Relaxed surfaces of NbZr4C5 (C2/m)

Miller indices refer to the conventional cell with roughly a = 10.9 Å, b = 3.3 Å, c = 8.1 Å, beta = 119.5°. A slab's termination, or an adsorbate's site, needn't be the most stable one. Unless it was free, the lattice is the bulk crystal's, which may come from another functional.

A (31-2) slab (20 C, 4 Nb and 16 Zr atoms), relaxed in r2SCAN:
40
Lattice="7.3663 0 0 -0.0027 7.3703 0 0 0 22.0804" pbc="T T F"
C 2.141 0.722 7.545
C 3.685 3.686 7.519
C 0.713 5.213 7.548
C 5.223 6.659 7.547
Zr 4.446 1.465 7.611
C 6.643 2.156 7.613
Zr 1.454 2.931 7.607
Zr 5.903 4.435 7.632
Zr 2.926 5.905 7.594
Nb 7.36 0.009 7.761
C 7.358 0.029 9.831
C 2.949 5.892 9.846
Zr 2.226 0.744 9.891
C 4.462 1.483 9.85
Nb 6.623 2.237 9.902
C 1.427 2.938 9.853
Zr 3.68 3.678 9.878
C 5.903 4.375 9.892
Zr 0.731 5.149 9.898
Zr 5.15 6.611 9.906
Zr 0.007 0.014 12.175
C 2.207 0.733 12.234
Zr 4.425 1.477 12.182
C 6.619 2.251 12.188
Zr 1.476 2.947 12.203
C 3.73 3.687 12.228
Nb 5.899 4.388 12.179
C 0.694 5.142 12.23
Zr 2.93 5.882 12.189
C 5.165 6.596 12.25
Nb 5.163 6.617 14.32
Zr 6.62 2.191 14.448
Zr 2.231 0.721 14.486
C 4.443 1.412 14.533
Zr 3.702 3.694 14.473
C 5.879 4.47 14.468
Zr 0.711 5.16 14.469
C 3.016 5.903 14.535
C 7.297 7.336 14.533
C 1.471 2.939 14.561

A (31-2) slab with H added as an adsorbate (20 C, 1 H, 4 Nb and 16 Zr atoms), relaxed in r2SCAN with the first 20 atoms held:
41
Lattice="7.3663 0 0 -0.0027 7.3703 0 0 0 22.0804" pbc="T T F"
C 2.141 0.722 6.295
C 3.685 3.686 6.269
C 0.713 5.213 6.298
Zr 2.926 5.905 6.344
C 5.223 6.659 6.297
Zr 4.446 1.465 6.361
C 6.643 2.156 6.363
Zr 1.454 2.931 6.357
Zr 5.903 4.435 6.382
Nb 7.36 0.009 6.511
C 7.358 0.029 8.581
Zr 2.226 0.744 8.641
C 4.462 1.483 8.6
C 1.427 2.938 8.603
Zr 3.68 3.678 8.628
C 5.903 4.375 8.642
Zr 0.731 5.149 8.648
C 2.949 5.892 8.596
Nb 6.623 2.237 8.652
Zr 5.15 6.611 8.656
Zr 0.003 0.021 10.914
Zr 4.421 1.473 10.919
C 6.623 2.246 10.949
Zr 1.477 2.948 10.948
Nb 5.907 4.385 10.916
Zr 2.93 5.877 10.927
C 2.206 0.737 11.001
C 3.721 3.685 10.988
C 0.693 5.137 10.989
C 5.162 6.598 10.998
Nb 5.16 6.614 13.06
Zr 2.249 0.677 13.223
Zr 6.578 2.17 13.182
Zr 3.739 3.709 13.201
C 5.87 4.469 13.217
Zr 0.688 5.196 13.201
C 4.443 1.405 13.289
C 3.012 5.902 13.284
C 7.29 7.326 13.278
C 1.461 2.93 13.38
H 1.655 3.15 14.466

A (101) slab (20 C, 4 Nb and 16 Zr atoms), relaxed in r2SCAN:
40
Lattice="3.2943 0 0 0 16.4912 0 0 0 22.0934" pbc="T T F"
C 0 3.316 7.544
C 0 16.468 7.522
Zr 1.647 1.65 7.616
Zr 1.647 4.969 7.634
C 0 6.627 7.623
Zr 1.647 8.279 7.642
C 0 9.964 7.575
C 0 13.083 7.559
Zr 1.647 14.805 7.599
Nb 1.647 11.538 7.762
C 1.647 11.53 9.828
C 1.647 14.839 9.841
Zr 0 0.018 9.878
C 1.647 1.663 9.898
Zr 0 3.316 9.896
C 1.647 5.011 9.867
Nb 0 6.597 9.896
C 1.647 8.187 9.87
Zr 0 9.846 9.923
Zr 0 13.208 9.91
C 0 0.058 12.223
Nb 1.647 1.648 12.197
C 0 3.234 12.227
Zr 1.647 4.929 12.197
C 0 6.582 12.196
Zr 1.647 8.227 12.216
Zr 1.647 11.528 12.183
Zr 1.647 14.89 12.171
C 0 9.898 12.253
C 0 13.206 12.265
Nb 0 13.198 14.331
C 1.647 1.618 14.471
Zr 0 3.276 14.46
C 1.647 4.929 14.549
Zr 0 6.595 14.477
Zr 0 9.931 14.494
C 1.647 11.653 14.535
C 1.647 14.772 14.519
Zr 0 16.457 14.452
C 1.647 8.268 14.572

A (101) slab with H added as an adsorbate (40 C, 1 H, 8 Nb and 32 Zr atoms), relaxed in r2SCAN with the first 40 atoms held:
81
Lattice="6.5886 0 0 0 16.4912 0 0 0 22.0934" pbc="T T F"
C 0 3.316 6.294
C 3.294 3.316 6.294
C 0 9.964 6.325
C 3.294 9.964 6.325
C 0 13.083 6.309
C 3.294 13.083 6.309
Zr 1.647 14.805 6.349
Zr 4.941 14.805 6.349
C 0 16.468 6.272
C 3.294 16.468 6.272
Zr 1.647 1.65 6.366
Zr 4.941 1.65 6.366
Zr 1.647 4.969 6.384
Zr 4.941 4.969 6.384
C 0 6.627 6.373
C 3.294 6.627 6.373
Zr 1.647 8.279 6.392
Zr 4.941 8.279 6.392
Nb 1.647 11.538 6.512
Nb 4.941 11.538 6.512
Zr 0 0.018 8.628
Zr 3.294 0.018 8.628
C 1.647 1.663 8.648
C 4.941 1.663 8.648
Zr 0 3.316 8.646
Zr 3.294 3.316 8.646
C 1.647 5.011 8.617
C 4.941 5.011 8.617
Nb 0 6.597 8.646
Nb 3.294 6.597 8.646
C 1.647 8.187 8.62
C 4.941 8.187 8.62
C 1.647 11.53 8.578
C 4.941 11.53 8.578
C 1.647 14.839 8.591
C 4.941 14.839 8.591
Zr 0 9.846 8.673
Zr 3.294 9.846 8.673
Zr 0 13.208 8.66
Zr 3.294 13.208 8.66
Nb 1.647 1.648 10.942
Nb 4.941 1.647 10.944
Zr 1.647 4.924 10.944
Zr 4.941 4.919 10.934
Zr 1.647 11.533 10.933
Zr 4.941 11.54 10.924
Zr 1.647 14.893 10.919
Zr 4.941 14.893 10.919
C 3.295 0.06 10.971
C 6.588 0.06 10.971
C 0 3.232 10.976
C 3.294 3.232 10.976
C 0.002 6.581 10.959
C 3.292 6.581 10.959
Zr 1.647 8.225 10.971
Zr 4.941 8.232 10.965
C 0.004 9.896 11.019
C 3.29 9.896 11.019
C 0 13.212 11.014
C 3.294 13.212 11.014
Nb 0.002 13.213 13.08
Nb 3.291 13.213 13.08
C 1.647 1.618 13.225
C 4.941 1.619 13.223
Zr 0.002 3.265 13.207
Zr 3.292 3.265 13.207
Zr 3.323 6.561 13.208
Zr 6.559 6.561 13.208
Zr 3.323 9.974 13.236
Zr 6.56 9.974 13.236
Zr 0 16.458 13.202
Zr 3.294 16.458 13.202
C 1.647 4.922 13.303
C 4.941 4.936 13.295
C 4.941 8.271 13.322
C 1.647 11.668 13.285
C 4.941 11.655 13.291
C 1.647 14.778 13.268
C 4.941 14.776 13.272
C 1.647 8.287 13.38
H 1.647 7.987 14.464
